Relaxed structures from a DFT study of a vacancy of O in Si2N2O (Cmc21)

They can include metastable forms and reference structures, such as a clean host or a free molecule. Learned potentials proposed many of the starting structures, and made any amorphous part.

A periodic cell (N64O31Si64, charge +2), relaxed in HSE06:
159
Lattice="-4.4433 -8.2584 -9.7141 4.4433 8.2584 -9.7141 13.33 2.7528 0" pbc="T T T"
N 1.943 -0.681 -17.752
N 6.401 2.078 -17.76
N 11.367 2.079 -17.757
O 13.326 3.893 -17.239
O 8.885 1.118 -17.128
Si 1.569 0.827 -16.997
Si 7.297 0.826 -17.024
Si 10.472 0.824 -17.024
Si 11.755 3.595 -17.007
N 2.491 -2.07 -15.326
N 1.948 0.681 -15.325
N 6.869 0.705 -15.335
N 10.898 0.702 -15.334
N 2.497 3.437 -15.325
N 6.391 3.468 -15.336
N 11.376 3.466 -15.332
O -0.003 -1.144 -14.792
O 4.439 1.608 -14.785
O 8.884 4.36 -14.812
Si 1.582 -0.822 -14.568
Si 2.852 1.933 -14.566
Si 5.984 2.017 -14.555
Si 11.781 2.014 -14.555
Si 7.321 4.705 -14.568
Si 10.448 4.708 -14.567
Si 6.731 -0.729 -14.533
Si 11.042 -0.732 -14.533
N 2.483 -3.432 -12.902
N 6.386 -3.442 -12.894
N 1.948 -0.678 -12.899
N 6.849 -0.676 -12.892
N 10.922 -0.679 -12.891
N 2.484 2.075 -12.896
N 6.415 2.097 -12.901
N 11.356 2.092 -12.901
N 6.937 4.838 -12.897
N 10.827 4.836 -12.895
N 15.282 7.58 -12.897
O 0.012 -4.379 -12.388
O 4.429 -1.621 -12.395
O 8.886 1.043 -12.422
O 4.445 3.889 -12.392
O 13.321 3.891 -12.396
O 8.884 6.67 -12.38
Si -1.533 -4.732 -12.09
Si 1.593 -4.688 -12.14
Si 5.974 -1.976 -12.094
Si 2.848 -1.928 -12.141
Si 1.564 0.83 -12.144
Si 10.463 0.847 -12.131
Si 7.307 0.851 -12.132
Si 2.87 3.582 -12.145
Si 6.016 3.605 -12.129
Si 11.751 3.602 -12.134
Si 7.315 6.344 -12.136
Si 10.454 6.347 -12.142
N -1.954 -4.837 -10.451
N 1.954 -4.827 -10.469
N 6.939 -4.826 -10.465
N 2.491 -2.074 -10.472
N 6.395 -2.078 -10.455
N 1.938 0.675 -10.475
N 6.94 0.681 -10.474
N 10.832 0.676 -10.473
N 2.501 3.43 -10.47
N 6.389 3.434 -10.465
N 11.379 3.427 -10.471
N 6.936 6.186 -10.467
N 10.831 6.183 -10.468
N 11.386 8.938 -10.467
N 15.277 8.938 -10.467
O 0 -6.652 -9.951
O 4.446 -3.897 -9.963
O -0.004 -1.157 -9.966
O 8.886 -1.147 -9.974
O 4.444 1.595 -9.961
O 8.883 4.352 -9.959
O 4.44 7.105 -9.947
O 13.331 7.104 -9.947
Si -1.573 -6.351 -9.694
Si 1.573 -6.334 -9.721
Si 2.874 -3.579 -9.716
Si 6.014 -3.591 -9.7
Si 1.566 -0.833 -9.718
Si 7.319 -0.826 -9.706
Si 10.453 -0.831 -9.703
Si 2.87 1.91 -9.733
Si 6.011 1.926 -9.711
Si 11.761 1.92 -9.713
Si 7.314 4.679 -9.713
Si 10.453 4.668 -9.727
Si 6.012 7.425 -9.709
Si 11.759 7.426 -9.728
Si 14.903 7.425 -9.73
Si 16.201 10.181 -9.717
N 2.492 2.057 -8.055
N 10.833 4.809 -8.051
N -1.949 -6.191 -8.03
N 2.5 -3.428 -8.046
N 6.385 -3.427 -8.035
N 1.939 -0.684 -8.046
N 6.942 -0.677 -8.042
N 10.832 -0.683 -8.039
N 6.392 2.07 -8.042
N 11.387 2.064 -8.043
N 6.943 4.824 -8.039
N 11.383 7.571 -8.043
N 15.276 7.571 -8.044
O -0.001 -4.366 -7.534
O 4.442 -1.594 -7.537
O 8.89 1.152 -7.536
O 4.449 3.906 -7.529
O 13.327 3.914 -7.517
O 8.881 6.663 -7.516
Si 2.887 3.559 -7.353
Si -1.574 -4.678 -7.283
Si 1.572 -4.661 -7.3
Si 2.874 -1.918 -7.29
Si 6.011 -1.913 -7.284
Si 1.566 0.817 -7.294
Si 7.322 0.83 -7.285
Si 10.458 0.825 -7.283
Si 6.027 3.576 -7.29
Si 11.759 3.566 -7.292
Si 7.301 6.333 -7.287
Si 10.443 6.313 -7.349
N 2.503 -2.056 -5.615
N 6.382 -2.054 -5.612
N 1.94 0.683 -5.617
N 6.952 0.685 -5.613
N 10.832 0.68 -5.612
N 2.522 3.401 -5.642
N 6.38 3.435 -5.613
N 11.383 3.428 -5.615
N 10.815 6.153 -5.64
O 8.888 -1.154 -5.096
O 0 -1.148 -5.106
O 4.456 1.598 -5.088
O 8.874 4.359 -5.095
Si 1.567 -0.831 -4.855
Si 7.32 -0.823 -4.854
Si 10.457 -0.828 -4.854
Si 6.034 1.92 -4.855
Si 11.761 1.912 -4.855
Si 7.297 4.678 -4.857
Si 2.89 1.865 -4.839
Si 10.441 4.617 -4.839
N 1.943 -0.676 -3.184
N 6.943 -0.677 -3.181
N 2.497 2.064 -3.18
N 6.406 2.071 -3.185
N 11.387 2.072 -3.183
O 8.893 1.153 -2.665
O 13.329 3.918 -2.669
Si 1.563 0.82 -2.417
Si 7.325 0.827 -2.428
Si 10.462 0.828 -2.428
Si 11.765 3.571 -2.42
N 1.945 0.676 -0.75

A periodic cell (N64O31Si64), relaxed in HSE06:
159
Lattice="-4.4433 -8.2584 -9.7141 4.4433 8.2584 -9.7141 13.33 2.7528 0" pbc="T T T"
N 1.955 -0.683 -17.757
N 6.39 2.074 -17.756
N 11.378 2.071 -17.757
O 8.882 1.144 -17.212
O 13.335 3.885 -17.232
Si 1.578 0.819 -16.993
Si 7.305 0.826 -16.992
Si 10.459 0.829 -16.993
Si 11.763 3.572 -16.993
N 2.51 -2.083 -15.335
N 1.958 0.67 -15.321
N 6.91 0.675 -15.324
N 10.852 0.667 -15.325
N 2.478 3.434 -15.33
N 6.403 3.435 -15.328
N 11.397 3.415 -15.32
O 4.435 1.624 -14.811
O 8.902 4.356 -14.782
O 0.035 -1.151 -14.688
O 8.84 -1.12 -14.71
Si 10.433 -0.83 -14.554
Si 2.862 1.932 -14.571
Si 6.008 1.934 -14.571
Si 7.325 4.677 -14.566
Si 10.482 4.667 -14.562
Si 1.628 -0.84 -14.539
Si 7.247 -0.832 -14.542
Si 11.771 1.907 -14.548
N 2.583 -3.433 -12.892
N 6.305 -3.432 -12.893
N 2.165 -0.682 -12.901
N 6.719 -0.681 -12.901
N 10.851 -0.682 -12.895
N 2.489 2.086 -12.898
N 6.38 2.084 -12.898
N 11.32 2.068 -12.895
N 6.932 4.831 -12.898
N 10.888 4.825 -12.895
N 15.28 7.589 -12.901
O 0.022 -4.343 -12.385
O 8.828 1.029 -12.394
O 13.373 3.758 -12.411
O 4.438 3.911 -12.366
O 8.896 6.627 -12.387
Si -1.554 -4.671 -12.141
Si 1.601 -4.653 -12.145
Si 3.13 -1.941 -12.132
Si 5.757 -1.941 -12.131
Si 1.635 0.792 -12.147
Si 7.238 0.796 -12.144
Si 10.42 0.81 -12.139
Si 2.864 3.591 -12.139
Si 6.012 3.59 -12.139
Si 11.781 3.554 -12.143
Si 7.317 6.337 -12.142
Si 10.473 6.327 -12.142
N -1.956 -4.82 -10.471
N 1.947 -4.815 -10.468
N 6.945 -4.813 -10.469
N 2.591 -2.063 -10.471
N 6.295 -2.064 -10.469
N 1.966 0.673 -10.468
N 6.901 0.674 -10.468
N 10.811 0.682 -10.467
N 2.479 3.438 -10.469
N 6.399 3.435 -10.47
N 11.413 3.427 -10.468
N 6.946 6.189 -10.469
N 10.844 6.182 -10.47
N 11.368 8.943 -10.471
N 15.281 8.947 -10.472
O -0.008 -6.641 -9.954
O 0.026 -1.183 -9.964
O 8.852 -1.162 -9.968
O 4.436 1.628 -9.956
O 8.898 4.353 -9.955
O 4.445 7.111 -9.95
O 13.325 7.129 -9.957
O 4.445 -3.963 -9.93
Si -1.582 -6.329 -9.715
Si 1.565 -6.326 -9.715
Si 2.884 -3.587 -9.705
Si 6.006 -3.588 -9.703
Si 1.605 -0.846 -9.73
Si 7.272 -0.841 -9.728
Si 10.428 -0.834 -9.719
Si 2.863 1.934 -9.711
Si 6.009 1.934 -9.71
Si 11.778 1.906 -9.719
Si 7.324 4.676 -9.715
Si 10.475 4.668 -9.719
Si 6.018 7.432 -9.715
Si 11.752 7.437 -9.714
Si 14.897 7.441 -9.714
Si 16.203 10.19 -9.717
N -1.956 -6.188 -8.041
N 2.485 -3.432 -8.041
N 6.404 -3.436 -8.036
N 1.96 -0.685 -8.049
N 6.929 -0.683 -8.046
N 10.817 -0.687 -8.047
N 2.488 2.074 -8.04
N 6.385 2.074 -8.039
N 11.39 2.062 -8.047
N 6.932 4.82 -8.046
N 10.847 4.817 -8.047
N 11.378 7.578 -8.041
N 15.271 7.581 -8.042
O -0.008 -4.36 -7.515
O 4.447 -1.623 -7.515
O 8.881 1.148 -7.52
O 4.43 3.9 -7.505
O 13.336 3.888 -7.53
O 8.889 6.639 -7.544
Si -1.584 -4.678 -7.288
Si 1.567 -4.677 -7.283
Si 2.872 -1.928 -7.283
Si 6.021 -1.931 -7.28
Si 1.577 0.819 -7.289
Si 7.306 0.825 -7.288
Si 10.455 0.826 -7.29
Si 2.854 3.582 -7.28
Si 6.006 3.582 -7.283
Si 11.765 3.571 -7.29
Si 7.317 6.326 -7.294
Si 10.46 6.325 -7.296
N 2.5 -2.075 -5.609
N 6.404 -2.082 -5.61
N 1.95 0.672 -5.615
N 6.92 0.679 -5.616
N 10.839 0.683 -5.618
N 2.448 3.426 -5.615
N 6.383 3.435 -5.609
N 11.394 3.432 -5.613
N 10.82 6.174 -5.622
O 8.888 4.338 -5.154
O 0.003 -1.155 -5.086
O 8.883 -1.131 -5.092
O 4.431 1.625 -5.096
Si 1.576 -0.832 -4.852
Si 7.308 -0.824 -4.855
Si 10.456 -0.82 -4.857
Si 2.855 1.926 -4.855
Si 6.007 1.928 -4.854
Si 11.761 1.924 -4.854
Si 7.327 4.666 -4.866
Si 10.45 4.665 -4.868
N 1.95 -0.673 -3.18
N 6.931 -0.673 -3.184
N 2.494 2.077 -3.18
N 6.394 2.084 -3.185
N 11.372 2.086 -3.185
O 8.882 1.15 -2.661
O 13.309 3.919 -2.683
Si 1.555 0.839 -2.43
Si 7.308 0.835 -2.428
Si 10.457 0.838 -2.429
Si 11.73 3.607 -2.433
N 1.937 0.686 -0.757

A periodic cell (N64O31Si64, charge -1, net moment 1 μB), relaxed in HSE06:
159
Lattice="-4.4433 -8.2584 -9.7141 4.4433 8.2584 -9.7141 13.33 2.7528 0" pbc="T T T"
N 2.004 -0.673 -17.757
N 6.381 2.056 -17.742
N 11.383 2.057 -17.742
O 8.885 1.229 -17.38
O 13.341 3.872 -17.242
Si 1.588 0.826 -17.001
Si 7.362 0.821 -16.991
Si 10.41 0.815 -16.989
Si 11.762 3.563 -16.997
N 2.48 -2.072 -15.32
N 1.956 0.675 -15.327
N 7.059 0.688 -15.304
N 10.733 0.712 -15.309
N 2.494 3.424 -15.327
N 6.399 3.42 -15.321
N 11.392 3.437 -15.322
O -0.019 -1.152 -14.812
O 4.471 1.587 -14.825
O 8.892 4.362 -14.801
Si 10.073 -0.818 -14.657
Si 1.554 -0.833 -14.571
Si 7.675 -0.83 -14.575
Si 2.897 1.912 -14.577
Si 6.059 1.888 -14.571
Si 11.725 1.904 -14.571
Si 7.315 4.666 -14.57
Si 10.469 4.673 -14.571
N 2.506 -3.44 -12.894
N 6.425 -3.424 -12.889
N 1.951 -0.686 -12.899
N 6.981 -0.67 -12.901
N 10.742 -0.683 -12.94
N 2.508 2.065 -12.905
N 6.383 2.069 -12.89
N 11.38 2.069 -12.893
N 6.936 4.821 -12.898
N 10.849 4.826 -12.9
N 15.271 7.575 -12.904
O -0.03 -4.336 -12.391
O 4.459 -1.611 -12.385
O 4.44 3.908 -12.377
O 13.336 3.895 -12.377
O 8.892 6.639 -12.381
O 8.876 1.212 -12.344
Si -1.628 -4.638 -12.187
Si 6.051 -1.896 -12.16
Si 10.441 0.813 -12.161
Si 1.541 -4.666 -12.143
Si 2.888 -1.927 -12.144
Si 1.58 0.824 -12.145
Si 7.313 0.824 -12.136
Si 2.868 3.579 -12.148
Si 6.014 3.576 -12.144
Si 11.76 3.572 -12.144
Si 7.318 6.327 -12.142
Si 10.466 6.329 -12.142
N -1.966 -4.819 -10.491
N 1.937 -4.822 -10.471
N 6.939 -4.83 -10.464
N 2.496 -2.074 -10.472
N 6.392 -2.069 -10.47
N 1.958 0.678 -10.473
N 6.927 0.689 -10.457
N 10.839 0.679 -10.48
N 2.481 3.431 -10.482
N 6.392 3.441 -10.468
N 11.379 3.436 -10.47
N 6.942 6.186 -10.47
N 10.843 6.188 -10.473
N 11.368 8.947 -10.48
N 15.29 8.944 -10.485
O -0.005 -6.64 -9.953
O 13.33 7.131 -9.976
O 4.444 -3.898 -9.945
O 0 -1.138 -9.943
O 8.878 -1.133 -9.933
O 4.438 1.626 -9.948
O 8.889 4.371 -9.923
O 4.454 7.117 -9.927
Si -1.578 -6.317 -9.728
Si 1.568 -6.332 -9.702
Si 2.868 -3.585 -9.715
Si 6.021 -3.577 -9.715
Si 1.577 -0.829 -9.715
Si 7.303 -0.821 -9.711
Si 10.456 -0.824 -9.723
Si 2.863 1.934 -9.711
Si 6.012 1.935 -9.708
Si 11.75 1.923 -9.721
Si 7.311 4.681 -9.705
Si 10.469 4.686 -9.704
Si 6.031 7.433 -9.707
Si 11.757 7.444 -9.722
Si 14.905 7.442 -9.725
Si 16.203 10.179 -9.697
N -1.954 -6.176 -8.051
N 11.379 7.597 -8.063
N 15.298 7.598 -8.073
N 2.487 -3.442 -8.042
N 6.41 -3.435 -8.043
N 1.964 -0.685 -8.045
N 6.921 -0.671 -8.037
N 10.834 -0.677 -8.045
N 2.481 2.079 -8.044
N 6.377 2.092 -8.034
N 11.363 2.072 -8.048
N 6.918 4.84 -8.036
N 10.867 4.833 -8.04
O 0 -4.357 -7.514
O 4.444 -1.628 -7.52
O 8.87 1.143 -7.495
O 13.337 3.867 -7.527
O 4.406 3.888 -7.397
O 8.941 6.614 -7.412
Si -1.574 -4.674 -7.288
Si 1.573 -4.694 -7.278
Si 2.87 -1.938 -7.286
Si 6.02 -1.932 -7.285
Si 1.582 0.821 -7.285
Si 7.289 0.838 -7.278
Si 10.45 0.827 -7.286
Si 2.802 3.593 -7.25
Si 5.998 3.599 -7.26
Si 11.762 3.574 -7.286
Si 7.348 6.335 -7.264
Si 10.545 6.343 -7.246
N 2.492 -2.085 -5.614
N 6.394 -2.074 -5.612
N 1.959 0.663 -5.615
N 6.886 0.683 -5.61
N 10.844 0.673 -5.617
N 2.268 3.427 -5.623
N 6.456 3.437 -5.608
N 11.388 3.421 -5.615
N 11.078 6.184 -5.615
O 0.004 -1.158 -5.079
O 8.877 -1.12 -5.105
O 4.399 1.74 -5.122
O 8.948 4.481 -5.1
Si 1.58 -0.836 -4.855
Si 7.299 -0.819 -4.859
Si 10.457 -0.832 -4.862
Si 11.759 1.92 -4.856
Si 2.801 1.973 -4.865
Si 5.988 1.953 -4.857
Si 10.545 4.725 -4.856
Si 7.356 4.695 -4.849
N 1.963 -0.684 -3.185
N 6.93 -0.675 -3.186
N 2.475 2.077 -3.185
N 6.361 2.077 -3.183
N 11.37 2.073 -3.188
O 8.875 1.149 -2.674
O 13.334 3.866 -2.662
Si 1.581 0.824 -2.428
Si 7.298 0.838 -2.433
Si 10.451 0.83 -2.434
Si 11.758 3.575 -2.421
N 1.957 0.679 -0.757

A periodic cell (N64O31Si64, charge +2), relaxed in DD-r2SCAN (31.1% exact exchange):
159
Lattice="-4.4162 -8.2106 -9.6588 4.4162 8.2106 -9.6588 13.2486 2.7369 0" pbc="T T T"
N 6.355 2.063 -17.657
N 11.305 2.064 -17.654
N 1.927 -0.681 -17.649
O 13.246 3.872 -17.145
O 8.83 1.117 -17.041
Si 1.559 0.821 -16.9
Si 7.254 0.822 -16.928
Si 10.406 0.821 -16.927
Si 11.684 3.575 -16.91
N 2.481 -2.057 -15.237
N 1.931 0.678 -15.236
N 6.835 0.7 -15.246
N 10.823 0.698 -15.245
N 2.488 3.418 -15.236
N 6.347 3.448 -15.248
N 11.312 3.447 -15.243
O -0.004 -1.142 -14.712
O 4.413 1.594 -14.705
O 8.83 4.331 -14.731
Si 1.57 -0.819 -14.485
Si 2.837 1.92 -14.483
Si 5.948 2.003 -14.473
Si 11.709 2 -14.474
Si 7.277 4.676 -14.485
Si 10.383 4.678 -14.484
Si 6.697 -0.725 -14.45
Si 10.967 -0.728 -14.449
N 2.474 -3.415 -12.827
N 6.342 -3.425 -12.82
N 1.93 -0.677 -12.825
N 6.815 -0.675 -12.818
N 10.848 -0.679 -12.817
N 2.474 2.059 -12.821
N 6.37 2.081 -12.827
N 11.292 2.076 -12.827
N 6.9 4.807 -12.823
N 10.756 4.805 -12.821
N 15.183 7.533 -12.822
O 0.011 -4.351 -12.322
O 4.403 -1.61 -12.329
O 8.831 1.043 -12.35
O 4.418 3.867 -12.326
O 13.24 3.869 -12.33
O 8.83 6.632 -12.314
Si 1.582 -4.661 -12.072
Si 2.833 -1.917 -12.073
Si 1.554 0.824 -12.076
Si 7.263 0.845 -12.062
Si 10.398 0.841 -12.061
Si 2.854 3.561 -12.076
Si 5.979 3.584 -12.061
Si 11.68 3.581 -12.066
Si 7.271 6.307 -12.068
Si 10.389 6.31 -12.073
Si -1.524 -4.704 -12.022
Si 5.938 -1.964 -12.026
N -1.937 -4.808 -10.39
N 1.936 -4.798 -10.409
N 6.903 -4.797 -10.404
N 2.483 -2.061 -10.411
N 6.351 -2.065 -10.394
N 1.921 0.672 -10.414
N 6.901 0.678 -10.413
N 10.762 0.672 -10.412
N 2.491 3.411 -10.409
N 6.345 3.415 -10.404
N 11.315 3.407 -10.41
N 10.76 6.148 -10.407
N 6.9 6.151 -10.406
N 11.322 8.887 -10.406
N 15.178 8.887 -10.406
O 0 -6.617 -9.899
O 4.419 -3.879 -9.911
O -0.003 -1.154 -9.913
O 8.831 -1.143 -9.922
O 4.416 1.583 -9.908
O 8.829 4.323 -9.906
O 4.414 7.061 -9.895
O 13.249 7.06 -9.895
Si 1.562 -6.299 -9.666
Si 2.858 -3.56 -9.661
Si 1.556 -0.83 -9.663
Si 7.275 -0.823 -9.65
Si 2.853 1.898 -9.678
Si 5.973 1.913 -9.656
Si 11.691 1.907 -9.658
Si 7.271 4.65 -9.658
Si 10.389 4.639 -9.672
Si 5.975 7.38 -9.654
Si 11.688 7.381 -9.673
Si 14.811 7.381 -9.675
Si 16.104 10.12 -9.662
Si -1.563 -6.317 -9.639
Si 5.977 -3.572 -9.645
Si 10.389 -0.829 -9.648
N -1.931 -6.159 -7.983
N 2.491 -3.411 -7.999
N 6.341 -3.41 -7.988
N 1.922 -0.683 -7.999
N 6.906 -0.676 -7.994
N 10.76 -0.683 -7.992
N 2.482 2.043 -8.008
N 11.323 2.048 -7.996
N 6.347 2.055 -7.995
N 6.906 4.794 -7.992
N 10.762 4.778 -8.004
N 11.319 7.524 -7.996
N 15.177 7.525 -7.997
O -0.001 -4.338 -7.495
O 4.416 -1.583 -7.498
O 8.836 1.148 -7.497
O 4.421 3.885 -7.488
O 13.245 3.891 -7.478
O 8.828 6.624 -7.475
Si 1.561 -4.634 -7.259
Si 1.556 0.811 -7.253
Si 2.869 3.538 -7.31
Si 11.688 3.545 -7.251
Si 10.381 6.276 -7.307
Si -1.563 -4.652 -7.241
Si 2.858 -1.907 -7.249
Si 5.974 -1.902 -7.243
Si 7.278 0.825 -7.244
Si 10.393 0.82 -7.242
Si 5.989 3.556 -7.248
Si 7.259 6.296 -7.245
N 2.494 -2.043 -5.582
N 6.338 -2.041 -5.578
N 1.924 0.679 -5.584
N 6.914 0.682 -5.58
N 10.761 0.677 -5.578
N 2.508 3.383 -5.608
N 6.337 3.417 -5.579
N 11.319 3.408 -5.582
N 10.748 6.119 -5.606
O 8.834 -1.151 -5.071
O 0.001 -1.146 -5.08
O 4.428 1.588 -5.064
O 8.821 4.333 -5.071
Si 1.557 -0.829 -4.828
Si 7.276 -0.82 -4.827
Si 10.392 -0.825 -4.827
Si 2.872 1.853 -4.812
Si 5.996 1.908 -4.828
Si 11.69 1.898 -4.828
Si 7.254 4.649 -4.83
Si 10.378 4.589 -4.813
N 1.926 -0.676 -3.165
N 6.906 -0.676 -3.162
N 2.487 2.049 -3.161
N 6.361 2.056 -3.165
N 11.324 2.057 -3.164
O 8.839 1.148 -2.654
O 13.248 3.896 -2.658
Si 1.553 0.814 -2.404
Si 7.281 0.822 -2.414
Si 10.397 0.823 -2.415
Si 11.694 3.55 -2.407
N 1.929 0.673 -0.744

A periodic cell (N64O31Si64), relaxed in DD-r2SCAN (31.1% exact exchange):
159
Lattice="-4.4162 -8.2106 -9.6588 4.4162 8.2106 -9.6588 13.2486 2.7369 0" pbc="T T T"
N 1.939 -0.68 -17.657
N 6.346 2.062 -17.655
N 11.314 2.059 -17.656
O 8.828 1.142 -17.119
O 13.255 3.867 -17.14
Si 1.568 0.817 -16.898
Si 7.262 0.824 -16.897
Si 10.395 0.826 -16.898
Si 11.693 3.554 -16.899
N 2.501 -2.068 -15.248
N 1.941 0.67 -15.234
N 6.873 0.674 -15.237
N 10.782 0.667 -15.238
N 2.468 3.418 -15.244
N 6.359 3.419 -15.241
N 11.334 3.399 -15.233
O 4.409 1.615 -14.731
O 8.849 4.33 -14.702
O 0.036 -1.145 -14.607
O 8.786 -1.114 -14.63
Si 1.619 -0.835 -14.458
Si 7.203 -0.827 -14.462
Si 10.369 -0.824 -14.473
Si 2.845 1.922 -14.49
Si 5.971 1.923 -14.489
Si 11.7 1.897 -14.467
Si 10.419 4.641 -14.481
Si 7.282 4.65 -14.484
N 2.574 -3.413 -12.819
N 6.262 -3.412 -12.821
N 2.151 -0.678 -12.828
N 6.68 -0.677 -12.828
N 10.781 -0.678 -12.822
N 2.478 2.074 -12.825
N 6.336 2.072 -12.825
N 11.254 2.056 -12.822
N 6.895 4.803 -12.825
N 10.819 4.798 -12.823
N 15.182 7.546 -12.828
O 0.023 -4.314 -12.32
O 8.774 1.023 -12.33
O 13.293 3.736 -12.347
O 4.411 3.892 -12.301
O 8.843 6.591 -12.323
Si -1.542 -4.642 -12.074
Si 1.592 -4.623 -12.078
Si 3.113 -1.927 -12.064
Si 5.72 -1.928 -12.064
Si 1.626 0.789 -12.08
Si 7.194 0.793 -12.077
Si 10.355 0.807 -12.072
Si 11.711 3.535 -12.076
Si 2.847 3.573 -12.072
Si 5.974 3.572 -12.072
Si 7.275 6.303 -12.075
Si 10.409 6.293 -12.075
N -1.938 -4.788 -10.412
N 1.932 -4.783 -10.409
N 6.908 -4.782 -10.41
N 2.581 -2.048 -10.411
N 6.252 -2.049 -10.41
N 1.949 0.673 -10.409
N 6.864 0.673 -10.409
N 10.74 0.681 -10.407
N 2.47 3.421 -10.41
N 6.355 3.419 -10.411
N 11.35 3.411 -10.409
N 10.773 6.15 -10.41
N 6.91 6.156 -10.409
N 11.304 8.895 -10.412
N 15.183 8.899 -10.413
O -0.007 -6.603 -9.903
O 4.419 -3.942 -9.876
O 0.026 -1.177 -9.913
O 8.798 -1.156 -9.917
O 4.409 1.618 -9.905
O 8.845 4.327 -9.904
O 4.419 7.069 -9.899
O 13.244 7.088 -9.906
Si -1.571 -6.292 -9.662
Si 1.556 -6.288 -9.662
Si 2.868 -3.566 -9.651
Si 1.595 -0.841 -9.676
Si 7.229 -0.836 -9.675
Si 10.364 -0.829 -9.666
Si 2.846 1.923 -9.658
Si 5.972 1.923 -9.657
Si 11.707 1.895 -9.666
Si 10.411 4.642 -9.666
Si 7.281 4.65 -9.662
Si 5.981 7.39 -9.662
Si 11.681 7.395 -9.661
Si 14.806 7.399 -9.661
Si 16.106 10.132 -9.663
Si 5.97 -3.568 -9.649
N -1.938 -6.153 -7.995
N 2.475 -3.412 -7.995
N 6.361 -3.417 -7.991
N 1.944 -0.682 -8.004
N 6.893 -0.679 -8.001
N 10.746 -0.683 -8.001
N 11.326 2.049 -8.002
N 2.479 2.061 -7.995
N 6.341 2.062 -7.994
N 6.895 4.792 -8.001
N 10.777 4.789 -8.002
N 11.315 7.534 -7.996
N 15.173 7.537 -7.997
O -0.008 -4.33 -7.477
O 4.421 -1.61 -7.478
O 8.827 1.146 -7.483
O 4.404 3.881 -7.468
O 13.255 3.869 -7.493
O 8.835 6.604 -7.508
Si 10.391 0.824 -7.25
Si 11.695 3.553 -7.251
Si 7.274 6.292 -7.255
Si 10.397 6.29 -7.257
Si -1.573 -4.649 -7.248
Si 1.557 -4.648 -7.243
Si 2.857 -1.915 -7.243
Si 5.985 -1.917 -7.24
Si 1.568 0.816 -7.25
Si 7.263 0.823 -7.249
Si 2.837 3.564 -7.24
Si 5.969 3.564 -7.243
N 2.491 -2.059 -5.577
N 6.361 -2.066 -5.578
N 1.933 0.672 -5.583
N 6.883 0.679 -5.585
N 10.769 0.683 -5.586
N 2.437 3.409 -5.583
N 6.34 3.419 -5.578
N 11.331 3.416 -5.582
N 10.75 6.142 -5.591
O 0.004 -1.149 -5.062
O 8.829 -1.124 -5.068
O 4.405 1.616 -5.072
O 8.835 4.311 -5.131
Si 1.566 -0.827 -4.827
Si 7.265 -0.818 -4.83
Si 10.392 -0.814 -4.832
Si 2.839 1.916 -4.829
Si 5.97 1.918 -4.828
Si 11.691 1.914 -4.828
Si 7.284 4.639 -4.841
Si 10.386 4.638 -4.844
N 1.934 -0.669 -3.162
N 6.895 -0.669 -3.166
N 2.484 2.065 -3.162
N 6.351 2.072 -3.168
N 11.309 2.074 -3.168
O 8.828 1.148 -2.651
O 13.229 3.9 -2.674
Si 1.546 0.837 -2.418
Si 7.265 0.833 -2.416
Si 10.393 0.836 -2.417
Si 11.66 3.589 -2.421
N 1.92 0.686 -0.754
